Relaxed structures: Pbam PbZrO3(001) on Amm2 BaTiO3(010)

1 cell of PbZrO3(001) on 3 of BaTiO3(010), with [100] along [001]; the film is strained by +0.9% and −3.4% in the plane and +0.9% along its normal. The learned potential PET-MAD placed the film on the substrate, for up to three pairs of terminations. DFT then relaxed up to 6 Å on each side of the interface, with the rest of the substrate held and the rest of the film rigid, and the same atoms of each slab alone.

The strained slab of Pbam PbZrO3(001) alone (72 O, 24 Pb and 24 Zr atoms), relaxed in r2SCAN+rVV10:
120
Lattice="0 5.6833 0 -11.9147 0 0 0 0 38.4" pbc="T T F"
O -8.438 2.503 7.496
O -2.48 5.345 7.487
O -2.482 2.502 7.779
O -8.436 5.344 7.775
Zr -1.106 1.042 8.017
Zr -7.066 1.124 8.021
Zr -9.811 3.887 8.02
Zr -3.851 3.967 8.018
O -11.378 2.394 8.205
O -5.494 2.611 8.21
O -11.454 5.236 8.204
O -5.422 5.453 8.21
Pb -4.146 1.048 9.841
Pb -10.099 1.129 9.844
Pb -6.772 3.888 9.842
Pb -0.814 3.965 9.843
O -1.381 0.883 9.957
O -7.34 1.278 9.962
O -9.54 3.729 9.961
O -3.575 4.121 9.958
O -11.307 2.353 11.683
O -5.566 2.652 11.683
O -11.528 5.194 11.696
O -5.354 5.491 11.689
Zr -6.958 1.056 12.04
Zr -0.998 1.111 12.033
Zr -3.96 3.9 12.033
Zr -9.917 3.954 12.041
O -2.48 2.504 12.263
O -8.438 5.346 12.266
O -8.44 2.504 12.444
O -2.481 5.347 12.441
Pb -3.905 0.864 14.087
O -0.618 0.98 14.088
O -6.554 1.225 14.088
Pb -9.892 1.322 14.092
Pb -6.975 3.689 14.085
O -10.326 3.787 14.088
O -4.346 4.029 14.088
Pb -1.042 4.148 14.092
O -8.436 2.509 15.732
O -2.485 5.352 15.734
O -2.477 2.508 15.98
O -8.441 5.351 15.956
Zr -6.949 1.046 16.149
Zr -0.982 1.117 16.149
Zr -3.975 3.893 16.149
Zr -9.925 3.966 16.15
O -11.252 2.298 16.431
O -5.617 2.707 16.433
O -11.584 5.134 16.418
O -5.3 5.55 16.425
O -1.362 0.795 18.221
Pb -3.975 0.897 18.219
Pb -9.972 1.286 18.224
O -7.327 1.357 18.221
O -9.554 3.658 18.221
Pb -6.895 3.729 18.219
Pb -0.972 4.109 18.225
O -3.598 4.213 18.221
O -11.254 2.301 20.011
O -5.624 2.713 20.011
O -11.58 5.139 20.021
O -5.296 5.555 20.019
Zr -6.948 1.046 20.293
Zr -0.983 1.117 20.294
Zr -3.976 3.894 20.294
Zr -9.925 3.965 20.294
O -2.481 2.504 20.461
O -8.436 5.346 20.486
O -8.44 2.504 20.71
O -2.481 5.347 20.708
Pb -3.905 0.864 22.354
O -0.618 0.98 22.354
O -6.554 1.225 22.354
Pb -9.892 1.322 22.358
Pb -6.975 3.689 22.351
O -10.326 3.787 22.355
O -4.346 4.029 22.354
Pb -1.042 4.148 22.358
O -8.436 2.509 23.998
O -2.485 5.352 24
O -2.477 2.508 24.247
O -8.441 5.351 24.223
Zr -6.949 1.046 24.416
Zr -0.982 1.117 24.415
Zr -3.975 3.893 24.416
Zr -9.925 3.966 24.416
O -11.252 2.298 24.697
O -5.617 2.707 24.7
O -11.584 5.134 24.684
O -5.3 5.55 24.691
O -1.245 0.808 26.539
Pb -4.026 0.932 26.477
Pb -9.972 1.243 26.477
O -7.422 1.358 26.457
O -9.668 3.657 26.537
Pb -6.889 3.772 26.483
Pb -0.949 4.077 26.474
O -3.497 4.206 26.458
O -5.405 2.543 27.967
O -5.513 5.384 27.966
Zr -6.933 1.069 28.486
O -11.045 2.078 28.475
Zr -3.983 3.912 28.486
O -11.783 4.919 28.475
Zr -1.075 1.144 28.608
Zr -9.845 3.989 28.609
O -2.252 2.798 28.748
O -8.663 5.64 28.753
O -8.094 2.826 29.003
O -2.821 5.667 29.006
O -6.177 1.266 30.438
O -4.738 4.109 30.438
O -0.509 0.883 30.591
Pb -10.215 1.393 30.58
O -10.409 3.723 30.592
Pb -0.704 4.234 30.579
Pb -4.083 0.526 30.899
Pb -6.832 3.368 30.896

The interface (21 Ba, 135 O, 24 Pb, 21 Ti and 24 Zr atoms), relaxed in r2SCAN+rVV10:
225
Lattice="0 5.6833 0 -11.9147 0 0 0 0 57.6" pbc="T T F"
O -9.931 1.417 6.647
O -5.96 1.417 6.647
O -1.988 1.417 6.647
Ba -11.912 0.006 7.707
Ba -7.94 0.006 7.707
Ba -3.968 0.006 7.707
O -7.948 3.015 7.804
O -3.977 3.015 7.804
O -0.005 3.015 7.804
Ti -9.919 2.628 7.89
Ti -5.948 2.628 7.89
Ti -1.976 2.628 7.89
O -9.932 4.432 9.191
O -5.961 4.432 9.191
O -1.989 4.432 9.191
O -9.928 1.513 9.31
O -5.957 1.513 9.31
O -1.985 1.513 9.31
O -7.946 0.065 10.64
O -3.975 0.065 10.64
O -0.003 0.065 10.64
Ti -9.923 5.599 10.636
Ti -5.951 5.599 10.636
Ti -1.98 5.599 10.636
Ba -11.912 2.854 10.69
Ba -7.94 2.854 10.69
Ba -3.969 2.854 10.69
O -9.929 1.513 12.1
O -5.957 1.513 12.1
O -1.986 1.513 12.1
O -9.929 4.354 12.054
O -5.957 4.354 12.054
O -1.986 4.354 12.054
Ba -7.943 0.007 13.494
Ba -3.972 0.007 13.494
Ba 0 0.007 13.494
Ti -9.929 2.783 13.494
Ti -5.957 2.783 13.494
Ti -1.986 2.783 13.494
O -7.943 2.919 13.494
O -3.972 2.919 13.494
O 0 2.919 13.494
O -9.929 1.513 14.888
O -5.957 1.513 14.888
O -1.986 1.513 14.888
O -9.929 4.354 14.934
O -5.957 4.354 14.934
O -1.986 4.354 14.934
O -7.943 0.078 16.328
O -3.972 0.078 16.328
O 0 0.078 16.328
Ba -7.943 2.849 16.328
Ba -3.972 2.849 16.328
Ba 0 2.849 16.328
Ti -9.929 5.625 16.328
Ti -5.957 5.625 16.328
Ti -1.986 5.625 16.328
O -9.929 4.354 17.722
O -5.957 4.354 17.722
O -1.986 4.354 17.722
O -9.929 1.513 17.768
O -5.957 1.513 17.768
O -1.986 1.513 17.768
Ba -7.943 0.007 19.162
Ba -3.972 0.007 19.162
Ba 0 0.007 19.162
Ti -9.929 2.783 19.162
Ti -5.957 2.783 19.162
Ti -1.986 2.783 19.162
O -7.943 2.919 19.162
O -3.972 2.919 19.162
O 0 2.919 19.162
O -5.946 1.522 20.53
O -1.983 1.518 20.541
O -9.922 1.51 20.591
O -9.924 4.366 20.565
O -5.949 4.336 20.65
O -1.971 4.347 20.654
Ba -7.927 2.841 21.94
Ba -0.044 2.872 21.924
Ti -10.008 0.022 21.971
O -11.864 0.083 22.012
O -7.885 0.069 22.009
O -3.937 0.054 21.973
Ba -3.998 2.867 21.976
Ti -6.015 5.59 22.073
Ti -2.097 5.627 22.054
O -9.89 4.233 23.239
O -5.879 1.505 23.356
O -2.057 1.527 23.362
O -5.933 4.418 23.528
O -1.98 4.454 23.527
O -9.892 1.293 23.553
O -11.877 2.924 24.584
Ti -9.985 2.992 24.556
Ti -6.013 2.668 24.712
Ti -2.011 2.757 24.686
O -7.894 2.896 24.665
O -3.958 2.996 24.932
Ba -8.002 5.641 25.028
Ba -11.898 5.673 25.049
Ba -3.901 0.186 25.405
O -9.939 4.11 25.954
O -6.128 1.498 26.096
O -1.684 1.707 26.069
O -2.49 5.223 27.46
O -8.255 5.47 27.796
O -11.428 5.635 27.773
O -8.614 2.586 28.092
Zr -9.919 4.231 28.059
Zr -1.119 1.256 28.166
Zr -6.923 1.417 28.18
O -2.794 2.388 28.431
O -11.553 2.708 28.389
Zr -3.855 4.078 28.436
O -5.588 2.933 28.531
O -5.337 5.662 28.498
Pb -9.984 1.554 29.883
Pb -6.947 4.37 30.033
O -9.81 4.194 30.142
O -1.232 0.919 30.172
O -7.288 1.219 30.195
Pb -4.069 1.206 30.28
O -3.479 4.442 30.309
Pb -0.838 4.063 30.352
O -11.339 2.553 31.836
O -5.548 5.481 31.881
O -5.413 2.661 32.088
O -11.645 5.311 32.229
Zr -0.988 1.25 32.271
Zr -6.981 1.322 32.268
Zr -9.932 4.142 32.263
Zr -4.009 4.132 32.331
O -2.273 2.955 32.391
O -2.69 0.119 32.641
O -8.553 2.598 32.56
O -8.402 5.439 32.584
O -6.607 1.042 34.343
Pb -3.947 1.114 34.342
Pb -9.939 1.493 34.347
O -0.651 1.598 34.343
O -10.33 3.863 34.343
Pb -1.028 3.964 34.341
Pb -7.024 4.353 34.346
O -4.379 4.425 34.343
O -2.676 0.098 36.133
O -8.633 2.523 36.143
O -2.349 2.939 36.141
O -8.307 5.369 36.133
Zr -6.978 1.35 36.416
Zr -1.029 1.278 36.416
Zr -4.001 4.114 36.415
Zr -9.95 4.184 36.416
O -5.489 2.73 36.608
O -11.448 5.571 36.583
O -11.449 2.732 36.83
O -5.493 5.572 36.833
Pb -4.027 1.074 38.473
O -7.378 1.171 38.477
O -1.399 1.414 38.476
Pb -10.01 1.532 38.48
Pb -0.958 3.932 38.476
O -9.585 4.048 38.477
O -3.606 4.293 38.476
Pb -6.945 4.39 38.48
O -11.453 2.736 40.123
O -5.489 5.576 40.121
O -5.494 2.735 40.345
O -11.444 5.576 40.369
Zr -1.028 1.278 40.538
Zr -6.978 1.35 40.538
Zr -4.002 4.114 40.538
Zr -9.95 4.184 40.538
O -2.67 0.092 40.822
O -8.637 2.518 40.807
O -2.353 2.935 40.813
O -8.304 5.366 40.82
O -6.607 1.042 42.61
Pb -3.947 1.114 42.608
Pb -9.939 1.493 42.613
O -0.651 1.598 42.61
O -10.33 3.863 42.609
Pb -1.028 3.964 42.608
Pb -7.024 4.353 42.613
O -4.379 4.425 42.61
O -2.676 0.098 44.4
O -8.633 2.523 44.41
O -2.349 2.939 44.407
O -8.307 5.369 44.399
Zr -6.978 1.35 44.682
Zr -1.029 1.278 44.682
Zr -4.001 4.114 44.681
Zr -9.95 4.184 44.682
O -11.448 5.571 44.849
O -5.489 2.73 44.874
O -11.449 2.732 45.097
O -5.493 5.572 45.099
Pb -4.057 1.088 46.728
O -7.377 1.2 46.743
O -1.412 1.407 46.742
Pb -10.012 1.533 46.735
Pb -0.958 3.939 46.729
O -9.569 4.048 46.742
O -3.605 4.266 46.742
Pb -6.92 4.375 46.74
O -11.451 2.735 48.246
O -5.486 5.58 48.244
Zr -7.001 1.312 48.815
Zr -1.046 1.313 48.816
O -5.501 2.742 48.757
Zr -9.935 4.153 48.816
Zr -3.979 4.153 48.814
O -11.444 5.576 48.767
O -2.807 0.268 49.122
O -8.773 2.344 49.107
O -2.218 3.109 49.114
O -8.166 5.186 49.115
O -6.442 0.931 50.793
O -0.483 1.695 50.794
O -10.487 3.769 50.794
O -4.539 4.529 50.795
Pb -4.151 1.044 50.948
Pb -10.109 1.57 50.939
Pb -0.864 3.896 50.932
Pb -6.83 4.414 50.945

The strained slab of Pbam PbZrO3(001) alone (72 O, 24 Pb and 24 Zr atoms), relaxed in r2SCAN+rVV10:
120
Lattice="0 5.6833 0 -11.9147 0 0 0 0 38.4" pbc="T T F"
O -8.619 2.633 7.7
O -2.399 2.826 7.694
O -8.359 5.48 7.664
O -2.659 5.662 7.675
Zr -1.159 1.252 8.045
Zr -9.857 4.21 8.044
Zr -7.111 1.36 8.052
O -5.507 2.726 8.081
Zr -3.908 4.097 8.052
O -11.466 5.572 8.078
O -11.467 2.732 8.332
O -5.509 5.569 8.347
Pb -4.193 1.174 9.883
Pb -10.146 1.449 9.859
Pb -0.87 4.015 9.858
Pb -6.822 4.287 9.892
O -7.369 1.292 9.998
O -1.405 1.307 9.994
O -9.613 4.157 9.994
O -3.651 4.16 9.999
O -11.468 2.733 11.579
O -5.508 5.573 11.583
O -5.51 2.732 11.855
O -11.466 5.572 11.896
Zr -7.01 1.336 12.081
Zr -1.049 1.29 12.072
Zr -4.006 4.126 12.082
Zr -9.966 4.171 12.073
O -2.671 0.072 12.377
O -8.635 2.544 12.372
O -2.387 2.913 12.375
O -8.343 5.386 12.376
O -6.626 1.042 14.127
Pb -3.966 1.114 14.125
Pb -9.959 1.493 14.13
O -0.67 1.598 14.126
O -10.349 3.863 14.126
Pb -1.047 3.964 14.124
Pb -7.043 4.353 14.13
O -4.399 4.425 14.126
O -2.696 0.098 15.916
O -8.652 2.523 15.926
O -2.368 2.939 15.924
O -8.326 5.369 15.916
Zr -6.997 1.35 16.199
Zr -1.048 1.278 16.199
Zr -4.02 4.114 16.198
Zr -9.969 4.184 16.199
O -5.508 2.73 16.391
O -11.468 5.571 16.366
O -11.468 2.732 16.613
O -5.512 5.572 16.616
Pb -4.046 1.074 18.256
O -7.398 1.171 18.26
O -1.418 1.414 18.259
Pb -10.029 1.532 18.264
Pb -0.977 3.932 18.259
O -9.604 4.048 18.26
O -3.626 4.293 18.259
Pb -6.964 4.39 18.263
O -11.472 2.736 19.906
O -5.508 5.576 19.904
O -5.513 2.735 20.128
O -11.463 5.576 20.152
Zr -1.047 1.278 20.321
Zr -6.997 1.35 20.322
Zr -4.021 4.114 20.321
Zr -9.969 4.184 20.321
O -2.689 0.092 20.605
O -8.656 2.518 20.59
O -2.372 2.935 20.596
O -8.323 5.366 20.603
O -6.626 1.042 22.393
Pb -3.966 1.114 22.391
Pb -9.959 1.493 22.396
O -0.67 1.598 22.393
O -10.349 3.863 22.392
Pb -1.047 3.964 22.391
Pb -7.043 4.353 22.396
O -4.399 4.425 22.393
O -2.696 0.098 24.183
O -8.652 2.523 24.193
O -2.368 2.939 24.19
O -8.326 5.369 24.182
Zr -6.997 1.35 24.465
Zr -1.048 1.278 24.465
Zr -4.02 4.114 24.465
Zr -9.969 4.184 24.465
O -11.468 5.571 24.633
O -5.508 2.73 24.657
O -11.468 2.732 24.88
O -5.512 5.572 24.882
Pb -4.076 1.088 26.511
O -7.397 1.2 26.526
O -1.431 1.407 26.525
Pb -10.032 1.533 26.518
Pb -0.977 3.939 26.512
O -9.588 4.048 26.525
O -3.624 4.266 26.525
Pb -6.939 4.375 26.523
O -11.471 2.735 28.029
O -5.505 5.58 28.027
O -5.52 2.742 28.54
Zr -7.02 1.312 28.598
Zr -1.065 1.313 28.599
Zr -9.954 4.153 28.599
Zr -3.998 4.153 28.598
O -11.463 5.576 28.55
O -2.826 0.268 28.905
O -8.792 2.344 28.89
O -2.238 3.109 28.897
O -8.185 5.186 28.898
O -6.461 0.931 30.576
O -0.503 1.695 30.578
O -10.506 3.769 30.577
O -4.558 4.529 30.578
Pb -4.171 1.044 30.731
Pb -10.128 1.57 30.722
Pb -0.883 3.896 30.715
Pb -6.849 4.414 30.728

The interface (21 Ba, 135 O, 24 Pb, 21 Ti and 24 Zr atoms), relaxed in r2SCAN+rVV10:
225
Lattice="0 5.6833 0 -11.9147 0 0 0 0 57.6" pbc="T T F"
O -9.931 1.417 6.502
O -5.96 1.417 6.502
O -1.988 1.417 6.502
Ba -11.912 0.006 7.562
Ba -7.94 0.006 7.562
Ba -3.968 0.006 7.562
Ti -9.919 2.628 7.745
Ti -5.948 2.628 7.745
Ti -1.976 2.628 7.745
O -7.948 3.015 7.659
O -3.977 3.015 7.659
O -0.005 3.015 7.659
O -9.932 4.432 9.045
O -5.961 4.432 9.045
O -1.989 4.432 9.045
O -9.928 1.513 9.165
O -5.957 1.513 9.165
O -1.985 1.513 9.165
O -7.946 0.065 10.495
O -3.975 0.065 10.495
O -0.003 0.065 10.495
Ba -11.912 2.854 10.545
Ba -7.94 2.854 10.545
Ba -3.969 2.854 10.545
Ti -9.923 5.599 10.491
Ti -5.951 5.599 10.491
Ti -1.98 5.599 10.491
O -9.929 4.354 11.908
O -5.957 4.354 11.908
O -1.986 4.354 11.908
O -9.929 1.513 11.955
O -5.957 1.513 11.955
O -1.986 1.513 11.955
Ba -7.943 0.007 13.349
Ba -3.972 0.007 13.349
Ba 0 0.007 13.349
Ti -9.929 2.783 13.349
Ti -5.957 2.783 13.349
Ti -1.986 2.783 13.349
O -7.943 2.919 13.349
O -3.972 2.919 13.349
O 0 2.919 13.349
O -9.929 1.513 14.743
O -5.957 1.513 14.743
O -1.986 1.513 14.743
O -9.929 4.354 14.789
O -5.957 4.354 14.789
O -1.986 4.354 14.789
O -7.943 0.078 16.183
O -3.972 0.078 16.183
O 0 0.078 16.183
Ba -7.943 2.849 16.183
Ba -3.972 2.849 16.183
Ba 0 2.849 16.183
Ti -9.929 5.625 16.183
Ti -5.957 5.625 16.183
Ti -1.986 5.625 16.183
O -9.929 1.513 17.623
O -5.957 1.513 17.623
O -1.986 1.513 17.623
O -9.929 4.354 17.577
O -5.957 4.354 17.577
O -1.986 4.354 17.577
Ba -7.943 0.007 19.017
Ba -3.972 0.007 19.017
Ba 0 0.007 19.017
Ti -9.929 2.783 19.017
Ti -5.957 2.783 19.017
Ti -1.986 2.783 19.017
O -7.943 2.919 19.017
O -3.972 2.919 19.017
O 0 2.919 19.017
O -9.933 1.537 20.382
O -5.963 1.515 20.392
O -1.994 1.524 20.396
O -5.969 4.346 20.483
O -9.938 4.358 20.524
O -1.991 4.354 20.502
O -0.026 0.102 21.841
Ba -11.898 2.879 21.83
Ba -7.954 2.875 21.814
Ba -3.962 2.879 21.785
O -7.974 0.092 21.876
O -4.019 0.074 21.889
Ti -9.887 5.614 21.94
Ti -5.93 5.623 21.857
Ti -1.888 5.627 21.889
O -5.973 1.544 23.173
O -2.007 1.545 23.188
O -9.935 1.592 23.159
O -6.009 4.461 23.338
O -9.952 4.48 23.396
O -1.943 4.476 23.369
Ti -5.943 2.712 24.531
Ti -2.011 2.715 24.55
Ti -9.945 2.653 24.6
O -3.993 3.079 24.556
Ba -3.98 0.072 24.692
O -7.967 3.007 24.707
O 0.001 3.005 24.747
Ba -7.877 0.019 24.932
Ba -0.122 0.019 25.278
O -9.937 1.347 25.805
O -5.885 1.539 25.844
O -2.098 1.589 25.883
Pb -6.813 2.632 27.981
O -1.062 5.329 28.049
Pb -3.419 0.016 28.24
Pb -9.582 0.405 28.172
O -7.256 0.422 28.177
Pb -0.984 3.031 28.171
O -3.216 3.395 28.191
O -9.12 2.58 28.276
O -5.499 1.882 29.843
O -10.935 1.244 29.95
O -2.359 1.339 30.006
O -11.34 4.07 29.968
O -4.876 4.756 29.967
Zr -3.768 2.954 30.135
Zr -0.656 0.034 30.151
Zr -6.669 0.094 30.174
Zr -9.642 2.981 30.22
O -8.12 4.349 30.38
O -2.128 4.238 30.62
O -8.174 1.487 30.76
O -4.046 3.033 32.229
Pb -3.674 5.54 32.241
O -0.391 5.673 32.233
O -6.231 0.233 32.257
Pb -9.61 0.326 32.276
Pb -6.724 2.715 32.263
O -10.063 2.791 32.285
Pb -0.748 3.158 32.3
O -8.159 1.516 33.895
O -2.208 4.359 33.897
O -2.2 1.515 34.143
O -8.164 4.358 34.119
Zr -6.672 0.054 34.312
Zr -0.705 0.124 34.312
Zr -3.698 2.901 34.312
Zr -9.648 2.973 34.313
O -10.975 1.305 34.594
O -5.34 1.715 34.596
O -11.307 4.141 34.581
O -5.023 4.558 34.588
Pb -9.694 0.293 36.387
O -7.05 0.364 36.384
O -9.277 2.665 36.384
Pb -6.617 2.737 36.382
Pb -0.695 3.116 36.388
O -3.321 3.221 36.384
O -1.085 5.486 36.384
Pb -3.698 5.588 36.382
O -10.977 1.308 38.173
O -5.347 1.721 38.174
O -11.303 4.146 38.184
O -5.019 4.562 38.182
Zr -6.671 0.053 38.456
Zr -0.706 0.124 38.457
Zr -3.699 2.901 38.456
Zr -9.648 2.973 38.457
O -2.204 1.511 38.624
O -8.159 4.353 38.649
O -8.163 1.511 38.873
O -2.204 4.355 38.871
O -6.277 0.232 40.517
Pb -9.615 0.33 40.521
Pb -6.697 2.697 40.514
O -10.049 2.795 40.518
O -4.069 3.037 40.517
Pb -0.765 3.155 40.521
Pb -3.629 5.555 40.517
O -0.341 5.671 40.517
O -8.159 1.516 42.161
O -2.208 4.359 42.164
O -2.2 1.515 42.41
O -8.164 4.358 42.386
Zr -6.672 0.054 42.578
Zr -0.705 0.124 42.578
Zr -3.698 2.901 42.578
Zr -9.648 2.973 42.579
O -11.307 4.141 42.847
O -10.975 1.305 42.86
O -5.34 1.715 42.863
O -5.023 4.558 42.854
Pb -6.617 2.737 44.649
Pb -3.698 5.588 44.648
Pb -9.694 0.293 44.654
O -7.05 0.364 44.65
O -9.277 2.665 44.65
Pb -0.695 3.116 44.654
O -3.321 3.221 44.65
O -1.085 5.486 44.65
O -10.977 1.308 46.44
O -5.347 1.721 46.44
O -5.019 4.562 46.448
O -11.303 4.146 46.45
Zr -6.664 0.062 46.708
Zr -0.706 0.118 46.717
Zr -3.7 2.909 46.716
Zr -9.658 2.965 46.71
O -2.21 1.505 46.836
O -8.158 4.352 46.877
O -8.161 1.512 47.207
O -2.203 4.352 47.208
O -6.331 0.093 48.792
O -0.394 0.112 48.796
O -9.981 2.932 48.794
O -4.021 2.909 48.794
Pb -9.496 0.274 48.921
Pb -6.823 2.755 48.898
Pb -0.854 3.12 48.938
Pb -3.539 5.601 48.918
O -8.154 1.518 50.431
O -2.206 4.358 50.439
Zr -6.559 0.016 50.745
Zr -9.753 3.011 50.746
Zr -0.606 0.176 50.753
O -2.198 1.517 50.81
Zr -3.804 2.853 50.75
O -8.166 4.362 50.804
O -10.984 1.408 51.09
O -5.322 1.603 51.099
O -11.296 4.246 51.061
O -5.035 4.448 51.076

The strained slab of Pbam PbZrO3(001) alone (72 O, 24 Pb and 24 Zr atoms), relaxed in r2SCAN+rVV10:
120
Lattice="0 5.6833 0 -11.9147 0 0 0 0 38.4" pbc="T T F"
Pb -9.492 0.331 7.717
Pb -6.858 2.698 7.706
Pb -0.899 3.184 7.704
Pb -3.534 5.55 7.718
O -7.206 0.489 7.831
O -9.141 2.544 7.835
O -3.181 3.337 7.835
O -1.248 5.393 7.831
O -10.838 1.11 9.531
O -5.512 1.927 9.523
O -11.475 3.95 9.526
O -4.885 4.767 9.53
Zr -6.664 0.108 9.804
Zr -0.708 0.09 9.804
O -2.226 1.512 9.823
Zr -9.689 2.934 9.804
Zr -3.729 2.949 9.804
O -8.189 4.375 9.823
O -8.173 1.527 10.352
O -2.22 4.361 10.354
O -6.29 0.228 11.877
Pb -9.618 0.327 11.892
Pb -6.733 2.713 11.895
O -10.064 2.818 11.876
O -4.101 3.057 11.877
Pb -0.774 3.166 11.9
Pb -3.659 5.559 11.896
O -0.334 5.661 11.877
O -8.175 1.523 13.523
O -2.223 4.366 13.525
O -8.18 4.365 13.747
O -2.215 1.522 13.771
Zr -6.688 0.06 13.94
Zr -0.721 0.131 13.94
Zr -3.714 2.908 13.94
Zr -9.663 2.98 13.941
O -10.99 1.312 14.222
O -5.356 1.721 14.224
O -11.322 4.148 14.209
O -5.039 4.565 14.215
Pb -9.71 0.3 16.015
O -7.065 0.371 16.012
O -9.293 2.672 16.012
Pb -6.633 2.744 16.01
Pb -0.71 3.123 16.015
O -3.337 3.228 16.012
O -1.101 5.492 16.011
Pb -3.714 5.594 16.009
O -10.993 1.315 17.801
O -5.362 1.728 17.802
O -11.319 4.153 17.811
O -5.034 4.569 17.809
Zr -6.687 0.06 18.084
Zr -0.721 0.131 18.084
Zr -3.715 2.908 18.084
Zr -9.664 2.979 18.084
O -2.219 1.518 18.252
O -8.174 4.36 18.276
O -8.178 1.518 18.501
O -2.22 4.362 18.498
O -6.292 0.239 20.144
Pb -9.63 0.337 20.148
Pb -6.713 2.704 20.142
O -10.064 2.801 20.145
O -4.084 3.044 20.145
Pb -0.781 3.162 20.149
Pb -3.644 5.562 20.144
O -0.356 5.678 20.145
O -8.175 1.523 21.789
O -2.223 4.366 21.791
O -2.215 1.522 22.037
O -8.18 4.365 22.013
Zr -6.688 0.06 22.206
Zr -0.721 0.131 22.206
Zr -3.714 2.908 22.206
Zr -9.663 2.98 22.207
O -10.99 1.312 22.488
O -5.356 1.721 22.49
O -11.322 4.148 22.475
O -5.039 4.565 22.482
Pb -9.71 0.3 24.281
O -7.065 0.371 24.278
O -9.293 2.672 24.278
Pb -6.633 2.744 24.276
Pb -0.71 3.123 24.282
O -3.337 3.228 24.278
O -1.101 5.492 24.278
Pb -3.714 5.594 24.276
O -10.993 1.315 26.067
O -5.362 1.728 26.068
O -11.319 4.153 26.078
O -5.034 4.569 26.076
Zr -6.679 0.069 26.335
Zr -0.721 0.125 26.344
Zr -3.715 2.916 26.343
Zr -9.673 2.971 26.337
O -2.225 1.512 26.463
O -8.173 4.359 26.505
O -8.176 1.519 26.835
O -2.219 4.359 26.836
O -6.346 0.1 28.419
O -0.409 0.118 28.424
O -9.996 2.939 28.422
O -4.037 2.916 28.422
Pb -9.512 0.281 28.549
Pb -6.839 2.762 28.526
Pb -3.554 5.608 28.546
Pb -0.87 3.127 28.566
O -8.17 1.524 30.058
O -2.221 4.365 30.067
Zr -6.575 0.023 30.373
Zr -0.622 0.183 30.38
O -2.213 1.524 30.438
Zr -3.82 2.86 30.378
Zr -9.769 3.018 30.374
O -8.181 4.369 30.432
O -10.999 1.415 30.718
O -5.338 1.61 30.727
O -11.312 4.253 30.689
O -5.051 4.455 30.704
